Hf2Zr2GaSi (C2)

Hf2Zr2GaSi was built from Zr4GaSi (I422; itself a constructed crystal) by replacing 50% of the Zr by Hf in an ordered pattern.

How was it computed?
Our DFT code relaxed the cell in r2SCAN, with our DFT code's soft PAW datasets, plane waves to 500 eV, Gaussian smearing of 0.1 eV. A copy was also relaxed with the hybrid HSE06 (our DFT code) and PBEsol (our DFT code).

Computing times, on virtual CPUs of a shared AMD EPYC server
Method | k-points | One run
r2SCAN (our DFT code) | 9×9×9 | 4.2 min on 1 CPU
PBEsol (our DFT code) | 9×9×9 | 2.5 min on 1 CPU
r2SCAN+SOC (our DFT code) | 9×9×9 | 2.7 min on 4 CPUs
OFR2 (VASP) | 9×9×9 | not given
HISS (our DFT code) | 7×7×7 | 2.1 min on 6 CPUs
HSE06 (our DFT code) | 7×7×7 | 1.7 min on 6 CPUs
One run is the wall time to compute the 6-atom cell from scratch, at fixed geometry with those k-points, plus any analysis of its bands, orbitals and charges, which differs between methods.

HSE06 tends to make a metal's bands too wide and its moments too large, so a GGA is often nearer to measurement. The density of states is a broadened average over interpolated bands, and can be 20% or more from the value at the Fermi level itself.

What does the calculation predict?
Property | Method and value
Formation energy (eV/atom) | r2SCAN gives −0.653, HSE06 gives −0.664, PBEsol gives −0.643
Volume per atom (Å³) | r2SCAN gives 19.49, HSE06 gives 19.59, PBEsol gives 18.98
Bulk modulus (GPa) | r2SCAN gives 127, HSE06 gives 129, PBEsol gives 130
Density of states within 0.4 eV of E_F (states/eV per atom) | r2SCAN gives 0.74, HSE06 gives 0.57, PBEsol gives 0.80

It has no band gap in r2SCAN, and the states at the Fermi level are mainly Zr d and Hf d. It has none in HISS or HSE06 either.

What is known of its stability?
At 0 K, PBEsol finds no imaginary vibration at the zone centre. Its r2SCAN energy of mixing from Zr4GaSi and Hf4GaSi in the I422 structure is +5 meV/atom.

Where are the atoms?
The crystal is monoclinic (C2). Its primitive cell in JSON:
{"lattice_angstrom": [[-3.3237, 3.3222, 2.6462], [3.3237, -3.324, 2.6484], [3.3237, 3.324, -2.6484]], "species": ["Si", "Ga", "Zr", "Zr", "Hf", "Hf"], "fractional": [[0.5, 0.5005, 0.0005], [0.0, 0.0, 0.0], [0.9055, 0.4052, 0.8112], [0.0945, 0.9057, 0.4997], [0.4049, 0.594, 0.4995], [0.5951, 0.0946, 0.1891]]}